Relaxed structures from a DFT study of As on Ga's site at the inversion domain boundary of the type IDB* on (10-10) in GaN (P63mc)

They can include metastable forms and reference structures, such as a clean host or a free molecule. Learned potentials proposed many of the starting structures, and made any amorphous part.

A guest at one site (AsGa143N144), relaxed in r2SCAN:
288
Lattice="9.551 0 0 0 10.3685 0 0 0 33.1744" pbc="T T T"
N 3.284 8.29 0.808
N 9.448 8.29 0.808
N 6.366 3.19 0.872
N 0.045 3.301 0.902
N 3.136 3.301 0.902
Ga 6.366 5.144 0.871
Ga 0.02 5.277 0.885
Ga 3.161 5.277 0.885
N 6.366 8.391 0.874
Ga 3.214 10.242 0.857
Ga 9.518 10.242 0.857
Ga 6.366 10.34 0.878
N 4.762 0.619 1.786
N 7.97 0.619 1.786
As 1.591 2.547 1.789
Ga 4.768 2.566 1.797
Ga 7.964 2.566 1.797
N 4.793 5.774 1.808
N 7.939 5.774 1.808
N 1.591 5.916 1.796
Ga 4.801 7.721 1.796
Ga 7.931 7.721 1.796
Ga 1.591 8.001 1.794
N 1.591 10.167 1.799
N 4.776 3.192 3.63
N 7.956 3.192 3.63
N 1.591 3.299 3.572
Ga 4.782 5.147 3.642
Ga 7.95 5.147 3.642
Ga 1.591 5.277 3.614
N 4.773 8.384 3.636
N 7.959 8.384 3.636
Ga 4.765 10.337 3.628
Ga 7.967 10.337 3.628
Ga 1.591 10.243 3.675
N 1.591 8.291 3.764
N 0.01 0.616 4.547
N 3.171 0.616 4.547
N 6.366 0.598 4.546
Ga 6.366 2.543 4.545
Ga 0 2.562 4.531
Ga 3.181 2.562 4.531
Ga 6.366 7.744 4.549
N 3.204 5.774 4.569
N 6.366 5.79 4.562
N 9.528 5.774 4.569
Ga 3.204 7.717 4.583
Ga 9.528 7.717 4.583
N 0.007 3.201 6.371
N 3.174 3.201 6.371
N 6.366 3.206 6.38
Ga 3.182 5.147 6.408
Ga 9.55 5.147 6.408
Ga 6.366 5.153 6.407
N 3.196 8.395 6.416
N 6.366 8.387 6.395
N 9.536 8.395 6.416
Ga 3.184 10.337 6.4
Ga 6.366 10.331 6.397
Ga 9.548 10.337 6.4
N 1.591 0.592 7.282
N 4.777 0.598 7.278
N 7.956 0.598 7.278
Ga 1.591 2.568 7.272
Ga 4.773 2.575 7.266
Ga 7.959 2.575 7.266
N 1.591 5.78 7.285
N 4.774 5.773 7.293
N 7.958 5.773 7.293
Ga 1.591 7.766 7.28
Ga 4.78 7.759 7.292
Ga 7.952 7.759 7.292
Ga 1.591 0.657 9.229
Ga 4.774 0.661 9.226
Ga 7.958 0.661 9.226
N 1.591 2.641 9.217
N 4.772 2.644 9.214
N 7.96 2.644 9.214
Ga 1.591 5.846 9.232
Ga 4.775 5.841 9.238
Ga 7.957 5.841 9.238
N 1.591 7.825 9.228
N 4.777 7.821 9.235
N 7.955 7.821 9.235
N 3.184 0.03 10.115
N 6.366 0.031 10.115
N 9.549 0.03 10.115
Ga -0.001 3.269 10.101
Ga 3.182 3.269 10.101
Ga 6.366 3.268 10.099
N 0 5.213 10.12
N 3.181 5.213 10.12
N 6.366 5.211 10.123
Ga 3.183 8.453 10.106
Ga 6.366 8.454 10.113
Ga 9.549 8.453 10.106
N 3.182 2.631 11.948
N 6.366 2.631 11.947
N 9.55 2.631 11.948
Ga 3.183 0.681 11.957
Ga 6.366 0.681 11.957
Ga 9.549 0.681 11.957
Ga -0.001 5.866 11.96
Ga 3.182 5.866 11.96
Ga 6.366 5.865 11.962
N 3.182 7.816 11.954
N 6.366 7.815 11.958
N 9.55 7.816 11.954
N 1.591 0.038 12.868
N 4.774 0.038 12.869
N 7.958 0.038 12.869
Ga 1.591 3.268 12.865
Ga 4.774 3.268 12.865
Ga 7.958 3.268 12.865
N 1.591 5.222 12.871
N 4.774 5.222 12.871
N 7.958 5.222 12.871
Ga 1.591 8.452 12.869
Ga 4.774 8.452 12.87
Ga 7.959 8.452 12.87
Ga 1.591 0.678 14.707
Ga 4.774 0.678 14.708
Ga 7.958 0.678 14.708
N 1.591 2.631 14.706
N 4.774 2.631 14.705
N 7.958 2.631 14.705
Ga 1.591 5.862 14.709
Ga 4.774 5.862 14.709
Ga 7.958 5.862 14.709
N 1.591 7.815 14.708
N 4.774 7.815 14.709
N 7.958 7.815 14.709
N 3.182 0.039 15.625
N 6.366 0.039 15.625
N 9.55 0.039 15.625
Ga 3.182 3.269 15.624
Ga 6.366 3.269 15.624
Ga 9.55 3.269 15.624
N 3.182 5.222 15.626
N 6.366 5.223 15.626
N 9.55 5.222 15.626
Ga 3.182 8.454 15.626
Ga 6.366 8.454 15.625
Ga 9.55 8.454 15.626
Ga 3.182 0.677 17.463
Ga 6.366 0.677 17.463
Ga 9.55 0.677 17.463
N 3.182 2.631 17.462
N 6.366 2.631 17.462
N 9.55 2.631 17.462
Ga 3.182 5.861 17.464
Ga 6.366 5.861 17.464
Ga 9.55 5.861 17.464
N 3.182 7.815 17.463
N 6.366 7.815 17.463
N 9.55 7.815 17.463
N 1.591 0.039 18.381
N 4.774 0.039 18.381
N 7.958 0.039 18.381
Ga 1.591 3.27 18.38
Ga 4.774 3.27 18.38
Ga 7.958 3.27 18.38
N 1.591 5.223 18.381
N 4.774 5.223 18.381
N 7.958 5.223 18.381
Ga 1.591 8.454 18.38
Ga 4.774 8.454 18.38
Ga 7.958 8.454 18.38
Ga 1.591 0.676 20.221
Ga 4.774 0.676 20.221
Ga 7.958 0.676 20.221
N 1.591 2.631 20.219
N 4.774 2.631 20.219
N 7.958 2.631 20.219
Ga 1.591 5.86 20.221
Ga 4.774 5.86 20.221
Ga 7.958 5.86 20.221
N 1.591 7.815 20.218
N 4.774 7.815 20.218
N 7.958 7.815 20.218
N 3.182 0.04 21.137
N 6.366 0.04 21.137
N 9.55 0.04 21.137
Ga 3.182 3.274 21.13
Ga 6.366 3.274 21.13
Ga 9.55 3.274 21.13
N 3.182 5.224 21.137
N 6.366 5.224 21.137
N 9.55 5.224 21.137
Ga 3.182 8.458 21.128
Ga 6.366 8.458 21.128
Ga 9.55 8.458 21.128
Ga 3.182 0.678 22.984
Ga 6.366 0.678 22.984
Ga 9.55 0.678 22.984
N 3.182 2.622 22.971
N 6.366 2.622 22.971
N 9.55 2.622 22.971
Ga 3.182 5.861 22.985
Ga 6.366 5.861 22.985
Ga 9.55 5.861 22.985
N -0.001 7.806 22.968
N 3.182 7.806 22.968
N 6.366 7.806 22.969
N 1.591 0.05 23.865
N 4.774 0.05 23.865
N 7.958 0.05 23.865
Ga 1.591 3.252 23.858
Ga 4.774 3.251 23.859
Ga 7.958 3.251 23.859
N 1.591 5.233 23.866
N 4.774 5.232 23.865
N 7.958 5.232 23.865
Ga 1.591 8.437 23.855
Ga 4.774 8.437 23.854
Ga 7.958 8.437 23.854
N 1.591 3.185 25.806
N 4.775 3.185 25.806
N 7.957 3.185 25.806
Ga 1.591 5.167 25.812
Ga 4.774 5.167 25.811
Ga 7.958 5.167 25.811
N 1.591 8.37 25.8
N 4.773 8.37 25.798
N 7.959 8.37 25.798
Ga 1.591 10.351 25.812
Ga 4.774 10.351 25.812
Ga 7.958 10.351 25.812
N 3.182 0.612 26.7
N 6.366 0.613 26.699
N 9.55 0.612 26.7
Ga 3.183 2.557 26.687
Ga 6.366 2.557 26.689
Ga 9.549 2.557 26.687
N 3.183 5.797 26.697
N 6.366 5.796 26.696
N 9.549 5.797 26.697
Ga 3.182 7.742 26.68
Ga 6.366 7.741 26.674
Ga 9.55 7.742 26.68
N 3.182 3.195 28.536
N 6.366 3.194 28.542
N 9.55 3.195 28.536
Ga 3.183 5.146 28.538
Ga 6.366 5.144 28.536
Ga 9.549 5.146 28.538
N 3.183 8.379 28.525
N 6.366 8.381 28.514
N 9.549 8.379 28.525
Ga -0.001 10.328 28.541
Ga 3.182 10.328 28.541
Ga 6.366 10.33 28.539
Ga 1.591 2.553 29.448
N 1.591 5.789 29.444
N 4.776 5.786 29.448
N 7.956 5.786 29.448
Ga 1.591 7.746 29.444
Ga 4.78 7.743 29.434
Ga 7.952 7.743 29.434
N 1.591 0.602 29.457
N 4.773 0.606 29.452
N 7.959 0.606 29.452
Ga 4.771 2.558 29.455
Ga 7.961 2.558 29.455
N 1.591 3.19 31.292
N 4.77 3.193 31.306
N 7.962 3.193 31.306
Ga 1.591 5.143 31.28
Ga 4.778 5.148 31.289
Ga 7.954 5.148 31.289
N 1.591 8.384 31.283
N 4.785 8.384 31.262
N 7.947 8.384 31.262
Ga 1.591 10.336 31.304
Ga 4.772 10.334 31.29
Ga 7.96 10.334 31.29
N 3.183 0.616 32.224
N 6.366 0.6 32.209
N 9.549 0.616 32.224
Ga 6.366 2.547 32.209
Ga 0.007 2.566 32.216
Ga 3.174 2.566 32.216
N 0 5.776 32.183
N 3.181 5.776 32.183
N 6.366 5.792 32.21
Ga 3.198 7.722 32.17
Ga 9.534 7.722 32.17
Ga 6.366 7.753 32.208

A guest at one site (AsGa143N144), relaxed in r2SCAN:
288
Lattice="9.551 0 0 0 10.3685 0 0 0 33.1744" pbc="T T T"
N 0.002 3.158 0.788
N 3.178 3.158 0.789
Ga 3.211 10.293 0.829
Ga 9.522 10.293 0.829
N 6.366 3.178 0.866
Ga 0.008 5.148 0.873
Ga 3.173 5.148 0.873
Ga 6.366 5.135 0.872
N 3.186 8.348 0.859
N 9.546 8.348 0.859
N 6.366 8.365 0.864
Ga 6.366 10.32 0.866
N 1.591 0.559 1.699
N 4.769 0.598 1.776
N 7.963 0.598 1.776
As 1.59 2.545 1.805
Ga 4.775 2.546 1.802
Ga 7.957 2.546 1.802
N 1.59 5.761 1.82
N 4.77 5.77 1.785
N 7.962 5.77 1.785
Ga 1.59 7.731 1.799
Ga 4.777 7.73 1.795
Ga 7.955 7.73 1.795
Ga 1.591 0.001 3.634
N 4.763 3.208 3.632
N 7.97 3.208 3.632
Ga 4.768 5.168 3.645
Ga 7.965 5.168 3.645
N 1.591 8.414 3.622
N 4.782 8.406 3.618
N 7.951 8.406 3.618
Ga 4.774 10.357 3.636
Ga 7.958 10.357 3.636
Ga 1.591 5.211 3.734
N 1.591 3.409 4.164
N 3.183 0.635 4.546
N 6.366 0.627 4.549
N 9.549 0.635 4.546
N 6.366 5.802 4.547
Ga 6.366 7.753 4.546
Ga 3.192 2.598 4.642
Ga 6.366 2.578 4.556
Ga 9.541 2.599 4.642
N 3.219 5.861 4.573
N 9.513 5.861 4.573
Ga 3.195 7.787 4.555
Ga 9.538 7.787 4.555
Ga 3.183 0.002 6.411
Ga 9.55 0.002 6.411
N 6.366 3.227 6.398
Ga 3.188 5.166 6.408
Ga 6.366 5.174 6.407
Ga 9.545 5.166 6.408
N 3.183 8.429 6.395
N 6.366 8.41 6.381
N 9.549 8.429 6.395
Ga 6.366 10.353 6.406
N 3.236 3.23 6.494
N 9.496 3.23 6.494
N 1.591 0.633 7.283
N 4.782 0.609 7.296
N 7.951 0.609 7.296
Ga 1.591 2.623 7.294
Ga 4.804 2.594 7.333
Ga 7.929 2.594 7.333
N 1.591 5.804 7.278
N 4.78 5.809 7.288
N 7.952 5.809 7.288
Ga 1.591 7.781 7.275
Ga 4.775 7.782 7.279
Ga 7.958 7.782 7.279
Ga 1.591 0.678 9.232
Ga 4.777 0.659 9.246
Ga 7.956 0.659 9.246
N 1.591 2.652 9.246
Ga 1.591 5.853 9.225
Ga 4.777 5.857 9.231
Ga 7.956 5.857 9.231
N 1.591 7.835 9.223
N 4.774 7.839 9.227
N 7.958 7.839 9.227
N 4.788 2.636 9.27
N 7.945 2.636 9.27
N 0.003 0.036 10.122
N 3.178 0.036 10.122
N 6.366 0.029 10.133
Ga 3.185 3.277 10.116
Ga 6.366 3.277 10.143
Ga 9.548 3.277 10.116
N 3.184 5.222 10.117
N 6.366 5.223 10.125
N 9.549 5.222 10.117
Ga 0.001 8.461 10.106
Ga 3.18 8.461 10.106
Ga 6.366 8.458 10.112
Ga 0 0.687 11.962
Ga 3.181 0.687 11.962
Ga 6.366 0.686 11.969
N 3.183 2.636 11.964
N 6.366 2.634 11.982
N 9.55 2.636 11.964
Ga 3.182 5.87 11.958
Ga 6.366 5.871 11.964
Ga 9.55 5.87 11.958
N -0.001 7.82 11.953
N 3.182 7.82 11.953
N 6.366 7.819 11.958
N 1.591 0.041 12.873
N 4.772 0.04 12.874
N 7.96 0.04 12.874
Ga 1.591 3.272 12.873
Ga 4.771 3.272 12.88
Ga 7.961 3.272 12.88
N 1.591 5.226 12.87
N 4.773 5.226 12.873
N 7.96 5.226 12.873
Ga 1.591 8.456 12.868
Ga 4.773 8.455 12.869
Ga 7.959 8.455 12.869
Ga 1.591 0.679 14.709
Ga 4.773 0.678 14.711
Ga 7.959 0.678 14.711
N 1.591 2.631 14.713
N 4.773 2.63 14.718
N 7.959 2.63 14.718
Ga 1.591 5.863 14.707
Ga 4.774 5.863 14.709
Ga 7.959 5.863 14.709
N 1.591 7.815 14.708
N 4.774 7.815 14.709
N 7.958 7.815 14.709
N -0.001 0.037 15.627
N 3.182 0.037 15.627
N 6.366 0.037 15.626
Ga 0 3.269 15.628
Ga 3.181 3.269 15.628
Ga 6.366 3.269 15.628
N -0.001 5.222 15.626
N 3.182 5.222 15.626
N 6.366 5.222 15.625
Ga -0.001 8.453 15.624
Ga 3.182 8.453 15.624
Ga 6.366 8.453 15.623
Ga 3.182 0.674 17.462
Ga 6.366 0.674 17.462
Ga 9.55 0.674 17.462
N -0.001 2.627 17.466
N 3.182 2.627 17.466
N 6.366 2.627 17.465
Ga 3.182 5.859 17.461
Ga 6.366 5.859 17.461
Ga 9.55 5.859 17.461
N 3.182 7.811 17.462
N 6.366 7.811 17.462
N 9.55 7.811 17.462
N 1.591 0.034 18.379
N 4.774 0.034 18.379
N 7.958 0.034 18.379
Ga 1.591 3.266 18.378
Ga 4.774 3.266 18.377
Ga 7.958 3.266 18.377
N 1.591 5.218 18.379
N 4.774 5.218 18.379
N 7.958 5.218 18.379
Ga 1.591 8.45 18.376
Ga 4.774 8.45 18.376
Ga 7.958 8.45 18.376
Ga 1.591 0.669 20.216
Ga 4.774 0.669 20.216
Ga 7.958 0.669 20.216
N 1.59 2.623 20.216
N 4.774 2.623 20.215
N 7.958 2.623 20.215
Ga 1.591 5.854 20.216
Ga 4.774 5.853 20.216
Ga 7.958 5.853 20.216
N 1.591 7.807 20.215
N 4.774 7.807 20.215
N 7.958 7.807 20.215
N 3.182 0.031 21.132
N 6.366 0.031 21.132
N 9.55 0.031 21.132
Ga 3.182 3.266 21.122
Ga 6.366 3.266 21.121
Ga 9.55 3.266 21.122
N 3.182 5.215 21.132
N 6.366 5.215 21.132
N 9.55 5.215 21.132
Ga 3.182 8.45 21.122
Ga 6.366 8.45 21.122
Ga 9.55 8.45 21.122
Ga 3.182 0.666 22.976
Ga 6.366 0.666 22.976
Ga 9.55 0.666 22.976
N 3.182 2.61 22.962
N 6.366 2.61 22.962
N 9.55 2.61 22.962
Ga 3.182 5.851 22.976
Ga 6.366 5.851 22.976
Ga 9.55 5.851 22.976
N 3.182 7.795 22.963
N 6.366 7.795 22.962
N 9.55 7.795 22.963
Ga 1.59 3.24 23.845
Ga 4.774 3.241 23.843
Ga 7.958 3.241 23.843
Ga 1.59 8.423 23.846
Ga 4.774 8.423 23.845
Ga 7.958 8.423 23.845
N 1.59 0.036 23.857
N 4.774 0.036 23.856
N 7.958 0.036 23.856
N 1.59 5.221 23.858
N 4.774 5.222 23.857
N 7.958 5.222 23.857
N 1.59 3.169 25.791
N 4.774 3.169 25.788
N 7.958 3.169 25.788
Ga 1.59 5.15 25.801
Ga 4.774 5.15 25.8
Ga 7.958 5.15 25.8
N 1.59 8.352 25.794
N 4.774 8.352 25.793
N 7.958 8.352 25.793
Ga 1.59 10.334 25.8
Ga 4.774 10.333 25.798
Ga 7.958 10.333 25.798
N 3.183 0.594 26.686
N 6.366 0.594 26.683
N 9.549 0.594 26.686
Ga 3.184 2.538 26.664
Ga 6.366 2.538 26.661
Ga 9.548 2.538 26.664
N 3.183 5.778 26.689
N 6.366 5.779 26.689
N 9.549 5.778 26.689
Ga 3.183 7.722 26.671
Ga 6.366 7.722 26.67
Ga 9.549 7.722 26.671
N 3.186 3.173 28.512
N 6.366 3.176 28.505
N 9.546 3.173 28.512
Ga 3.184 5.123 28.526
Ga 6.366 5.124 28.526
Ga 9.548 5.123 28.526
N 3.183 8.356 28.521
N 6.366 8.356 28.519
N 9.549 8.356 28.521
Ga 3.184 10.305 28.522
Ga 6.366 10.305 28.517
Ga 9.548 10.305 28.522
N 1.59 0.579 29.431
N 4.777 0.58 29.431
N 7.955 0.58 29.431
Ga 1.59 2.533 29.411
Ga 4.781 2.535 29.419
Ga 7.951 2.535 29.419
N 1.59 5.763 29.438
N 4.774 5.764 29.442
N 7.958 5.764 29.442
Ga 1.59 7.717 29.433
Ga 4.775 7.718 29.435
Ga 7.957 7.718 29.435
N 1.59 3.167 31.25
N 4.786 3.172 31.258
N 7.945 3.172 31.258
Ga 1.59 5.122 31.274
Ga 4.776 5.125 31.281
Ga 7.956 5.125 31.281
N 1.59 8.348 31.276
N 4.776 8.351 31.277
N 7.956 8.351 31.277
Ga 1.59 10.297 31.265
Ga 4.783 10.302 31.265
Ga 7.949 10.302 31.265
Ga 3.189 2.516 32.133
Ga 9.542 2.516 32.132
N 3.188 0.57 32.172
N 6.366 0.579 32.195
N 9.544 0.57 32.172
Ga 6.366 2.533 32.197
N 0.002 5.758 32.2
N 3.179 5.758 32.2
N 6.366 5.763 32.203
Ga 3.183 7.711 32.194
Ga 6.366 7.717 32.202
Ga 9.549 7.712 32.194

A guest at one site (AsGa143N144), relaxed in r2SCAN:
288
Lattice="9.551 0 0 0 10.3685 0 0 0 33.1744" pbc="T T T"
N 3.204 3.182 0.859
N 6.35 3.182 0.859
N 0.001 3.323 0.871
Ga 3.212 5.129 0.87
Ga 6.342 5.129 0.87
Ga 0.001 5.408 0.873
N 0.001 7.576 0.869
N 3.173 8.395 0.88
N 6.381 8.395 0.88
As 0.001 10.323 0.876
Ga 3.179 10.342 0.869
Ga 6.375 10.342 0.869
N 4.777 0.596 1.795
N 1.547 0.708 1.765
N 8.007 0.708 1.765
Ga 4.777 2.551 1.795
Ga 1.572 2.684 1.781
Ga 7.981 2.684 1.781
N 4.777 5.798 1.794
Ga 1.625 7.648 1.81
Ga 7.928 7.648 1.81
Ga 4.777 7.747 1.789
N 1.694 5.697 1.859
N 7.86 5.696 1.86
N 4.777 3.2 3.631
Ga 4.777 5.161 3.636
N 1.594 8.392 3.617
N 4.777 8.376 3.633
N 7.959 8.392 3.617
Ga 1.585 10.343 3.627
Ga 4.777 10.324 3.634
Ga 7.969 10.343 3.627
N 1.592 3.184 3.659
N 7.962 3.184 3.659
Ga 1.609 5.131 3.673
Ga 7.945 5.131 3.673
N 3.181 0.6 4.536
N 6.373 0.6 4.536
Ga 3.189 2.552 4.546
Ga 6.365 2.552 4.546
Ga 0.001 7.74 4.532
Ga 3.183 7.737 4.546
Ga 6.37 7.737 4.546
N 0.001 0.597 4.55
Ga 0.001 2.547 4.556
N 0.001 5.791 4.559
N 3.196 5.791 4.58
N 6.358 5.791 4.58
N 0.001 3.206 6.393
N 3.187 3.202 6.388
N 6.367 3.202 6.388
Ga 3.191 5.149 6.415
Ga 6.363 5.149 6.415
Ga 0.001 5.152 6.405
N 0.001 8.386 6.381
N 3.185 8.39 6.386
N 6.369 8.39 6.386
Ga 0.001 10.328 6.402
Ga 3.182 10.332 6.395
Ga 6.371 10.332 6.395
N 1.593 0.594 7.277
N 4.777 0.593 7.272
N 7.961 0.594 7.277
Ga 1.594 2.577 7.275
Ga 4.777 2.574 7.275
Ga 7.96 2.577 7.275
N 1.594 5.775 7.289
N 4.777 5.777 7.3
N 7.96 5.775 7.289
Ga 1.593 7.756 7.272
Ga 4.777 7.758 7.275
Ga 7.961 7.756 7.272
Ga 1.593 0.66 9.226
Ga 4.777 0.657 9.224
Ga 7.96 0.66 9.226
N 1.594 2.64 9.22
N 4.777 2.638 9.22
N 7.96 2.64 9.22
Ga 1.593 5.845 9.232
Ga 4.777 5.847 9.239
Ga 7.961 5.845 9.232
N 1.593 7.826 9.22
N 4.777 7.829 9.222
N 7.961 7.826 9.22
N 0.001 0.03 10.113
N 3.185 0.03 10.113
N 6.369 0.03 10.113
Ga 0.001 3.269 10.101
Ga 3.185 3.269 10.101
Ga 6.368 3.269 10.101
N 0.001 5.214 10.118
N 3.184 5.214 10.12
N 6.37 5.214 10.12
Ga 0.001 8.454 10.101
Ga 3.184 8.454 10.101
Ga 6.37 8.454 10.101
N 0.001 2.631 11.948
N 3.185 2.631 11.949
N 6.369 2.631 11.949
N 0.001 7.816 11.948
N 3.185 7.816 11.949
N 6.369 7.816 11.949
Ga 0.001 0.682 11.955
Ga 3.185 0.682 11.955
Ga 6.369 0.682 11.955
Ga 0.001 5.866 11.958
Ga 3.184 5.866 11.959
Ga 6.369 5.866 11.959
N 1.593 0.039 12.866
N 4.777 0.038 12.866
N 7.961 0.039 12.866
Ga 1.593 3.268 12.865
Ga 4.777 3.268 12.865
Ga 7.961 3.268 12.865
N 1.593 5.222 12.869
N 4.777 5.223 12.869
N 7.961 5.222 12.869
Ga 1.593 8.453 12.865
Ga 4.777 8.453 12.865
Ga 7.961 8.453 12.865
Ga 1.593 0.678 14.705
Ga 4.777 0.678 14.705
Ga 7.961 0.678 14.705
N 1.593 2.631 14.704
N 4.777 2.631 14.705
N 7.961 2.631 14.704
Ga 1.593 5.862 14.707
Ga 4.777 5.862 14.707
Ga 7.961 5.862 14.707
N 1.593 7.815 14.705
N 4.777 7.815 14.705
N 7.961 7.815 14.705
N 0.001 0.039 15.623
N 3.185 0.039 15.623
N 6.369 0.039 15.623
Ga 0.001 3.269 15.622
Ga 3.185 3.269 15.622
Ga 6.369 3.269 15.622
N 0.001 5.223 15.624
N 3.185 5.223 15.623
N 6.369 5.223 15.623
Ga 0.001 8.454 15.623
Ga 3.185 8.454 15.622
Ga 6.369 8.454 15.622
Ga 0.001 0.677 17.461
Ga 3.185 0.677 17.461
Ga 6.369 0.677 17.461
N 0.001 2.63 17.46
N 3.185 2.63 17.46
N 6.369 2.63 17.46
Ga 0.001 5.862 17.461
Ga 3.185 5.862 17.461
Ga 6.369 5.862 17.461
N 0.001 7.815 17.461
N 3.185 7.815 17.461
N 6.369 7.815 17.461
N 1.593 0.039 18.379
N 4.777 0.039 18.379
N 7.961 0.039 18.379
Ga 1.593 3.27 18.377
Ga 4.777 3.27 18.377
Ga 7.961 3.27 18.377
N 1.593 5.223 18.378
N 4.777 5.223 18.378
N 7.961 5.223 18.378
Ga 1.593 8.454 18.378
Ga 4.777 8.454 18.378
Ga 7.961 8.454 18.378
Ga 1.593 0.676 20.219
Ga 4.777 0.676 20.219
Ga 7.961 0.676 20.219
N 1.593 2.63 20.215
N 4.777 2.63 20.215
N 7.961 2.63 20.215
Ga 1.593 5.86 20.218
Ga 4.777 5.86 20.218
Ga 7.961 5.86 20.218
N 1.593 7.815 20.217
N 4.777 7.815 20.217
N 7.961 7.815 20.217
N 0.001 0.039 21.136
N 3.185 0.039 21.136
N 6.369 0.039 21.136
Ga 0.001 3.274 21.126
Ga 3.185 3.274 21.126
Ga 6.369 3.274 21.126
N 0.001 5.224 21.133
N 3.185 5.224 21.133
N 6.369 5.224 21.133
Ga 0.001 8.458 21.128
Ga 3.185 8.458 21.128
Ga 6.369 8.458 21.128
Ga 0.001 0.677 22.984
Ga 3.185 0.676 22.984
Ga 6.369 0.676 22.984
N 0.001 2.621 22.966
N 3.184 2.621 22.966
N 6.37 2.621 22.966
Ga 0.001 5.861 22.981
Ga 3.185 5.861 22.979
Ga 6.369 5.861 22.979
N 0.001 7.806 22.969
N 3.185 7.806 22.969
N 6.369 7.807 22.969
N 1.593 0.049 23.866
N 7.961 0.049 23.866
N 4.777 0.05 23.868
Ga 4.777 3.25 23.85
Ga 1.593 3.251 23.852
Ga 7.961 3.251 23.852
N 1.593 5.232 23.859
N 4.777 5.231 23.855
N 7.961 5.232 23.859
Ga 1.593 8.436 23.857
Ga 4.777 8.437 23.857
Ga 7.961 8.436 23.857
N 1.593 3.185 25.798
N 4.777 3.183 25.795
N 7.961 3.185 25.798
Ga 1.593 5.167 25.805
Ga 4.777 5.167 25.798
Ga 7.961 5.167 25.805
N 1.593 8.37 25.803
N 4.777 8.372 25.803
N 7.961 8.37 25.803
Ga 1.593 10.35 25.813
Ga 4.777 10.351 25.815
Ga 7.961 10.35 25.813
N 0.001 0.613 26.702
N 3.183 0.612 26.704
N 6.371 0.612 26.704
Ga 0.001 2.559 26.681
Ga 3.186 2.557 26.678
Ga 6.368 2.557 26.678
N 0.001 5.796 26.69
N 3.189 5.798 26.684
N 6.365 5.798 26.684
Ga 0.001 7.739 26.682
Ga 3.186 7.742 26.684
Ga 6.368 7.742 26.684
N 0.001 3.197 28.529
N 3.186 3.192 28.523
N 6.368 3.192 28.523
Ga 0.001 5.15 28.535
Ga 3.19 5.144 28.523
Ga 6.364 5.144 28.523
N 0.001 8.377 28.53
N 3.187 8.381 28.533
N 6.367 8.381 28.533
Ga 0.001 10.324 28.54
Ga 3.184 10.328 28.545
Ga 6.37 10.328 28.545
Ga 1.593 2.555 29.442
Ga 4.777 2.561 29.443
Ga 7.96 2.555 29.442
N 1.606 5.793 29.423
N 4.777 5.786 29.443
N 7.948 5.793 29.423
Ga 1.595 7.745 29.448
Ga 7.959 7.745 29.448
N 1.585 0.6 29.465
N 4.777 0.604 29.456
N 7.969 0.6 29.465
Ga 4.777 7.74 29.451
N 1.615 3.183 31.274
N 4.777 3.197 31.281
N 7.939 3.183 31.274
Ga 1.615 5.128 31.253
Ga 7.939 5.128 31.253
Ga 4.777 5.155 31.286
N 1.582 8.392 31.294
N 4.777 8.375 31.295
N 7.972 8.392 31.294
Ga 1.592 10.341 31.303
Ga 4.777 10.323 31.29
Ga 7.962 10.341 31.303
N 0.001 5.697 32.079
N 3.186 0.599 32.21
N 6.367 0.599 32.21
Ga 3.193 2.553 32.201
Ga 6.361 2.553 32.201
Ga 0.001 2.683 32.229
N 3.184 5.791 32.206
N 6.37 5.791 32.205
Ga 0.001 7.649 32.168
Ga 3.176 7.743 32.214
Ga 6.378 7.743 32.214
N 0.001 0.706 32.268
